Relaxed point defects in Zr13Pd11Cu2Pb13 (P1)

Each is one defect in a periodic cell, named by the atoms that it adds and removes. Nearby atoms may have rearranged, and its site needn't be the most stable one. Unless it was free, the lattice is the bulk crystal's, which may come from another functional.

One Zr vacancy (Cu4Pb26Pd22Zr25), relaxed in r2SCAN:
77
Lattice="-12.0096 0.0003 -0.0003 0.8583 11.9792 -0.0001 9.434 -24.758 -11.9517" pbc="T T T"
Cu -0.844 -15.474 -11.843
Pb -0.018 -18.045 -11.731
Zr 1.678 -23.357 -11.491
Pd 3.42 -14.012 -11.378
Pb 4.297 -16.644 -11.269
Zr 6.022 -21.959 -11.03
Pb 8.673 -15.109 -10.865
Cu 7.671 -12.602 -10.913
Zr -1.72 -20.555 -10.583
Pb 0.739 -13.807 -10.431
Pd 0.067 -11.121 -10.399
Zr 2.577 -19.106 -10.113
Pd 4.3 -9.779 -9.996
Pb 5.167 -12.419 -9.897
Zr 6.875 -17.691 -9.663
Pb -2.569 -11.09 -9.541
Pd -3.43 -8.384 -9.539
Zr -0.857 -16.259 -9.222
Pd 0.859 -6.931 -9.085
Pb 1.741 -9.56 -8.939
Zr 3.422 -14.865 -8.745
Pd 4.292 -17.508 -8.621
Pb 6.012 -8.175 -8.504
Zr -4.277 -13.446 -8.306
Pd -3.428 -16.081 -8.196
Pb -1.717 -6.757 -8.058
Zr -0.019 -12.045 -7.849
Pd 0.858 -14.677 -7.729
Pb 2.571 -5.336 -7.584
Zr 4.288 -10.631 -7.344
Pd 5.152 -13.262 -7.231
Pb -5.139 -3.926 -7.132
Zr -3.433 -9.225 -6.906
Pd -2.594 -11.849 -6.793
Pb -0.857 -2.513 -6.663
Zr 0.855 -7.794 -6.435
Pd 1.708 -10.444 -6.306
Pb 3.418 -1.105 -6.205
Zr -6.86 -6.389 -5.972
Pd -6.001 -9.042 -5.849
Pb -5.141 -11.695 -5.687
Zr -2.563 -4.965 -5.526
Pd -1.714 -7.618 -5.402
Pb -0.867 -10.275 -5.267
Zr 1.711 -3.548 -5.051
Pd 2.57 -6.202 -4.938
Pb 3.427 -8.85 -4.819
Zr -6.019 -2.149 -4.596
Pd -5.14 -4.78 -4.475
Pb -4.28 -7.434 -4.358
Zr -1.694 -0.723 -4.114
Pd -0.844 -3.345 -3.999
Pb -0.008 -6.008 -3.9
Zr 2.544 0.673 -3.653
Pd -8.602 -1.955 -3.544
Pb -7.725 -4.603 -3.439
Zr -5.15 2.094 -3.205
Cu -4.267 -0.534 -3.08
Pb -3.445 -3.141 -2.989
Cu -0.016 0.865 -2.692
Zr -0.845 3.477 -2.748
Pb 0.818 -1.689 -2.394
Zr -8.589 4.898 -2.297
Pd -7.743 2.262 -2.179
Pb -6.807 -0.373 -2.082
Zr -4.28 6.318 -1.828
Pd -3.42 3.638 -1.72
Pb -2.473 0.965 -1.553
Zr 0.017 7.769 -1.366
Pd 0.866 5.076 -1.274
Pb -10.388 2.337 -1.126
Zr -7.74 9.165 -0.907
Pd -6.86 6.51 -0.801
Pb -6.005 3.857 -0.686
Zr -3.399 10.578 -0.442
Pd -2.546 7.953 -0.336
Pb -1.71 5.286 -0.235
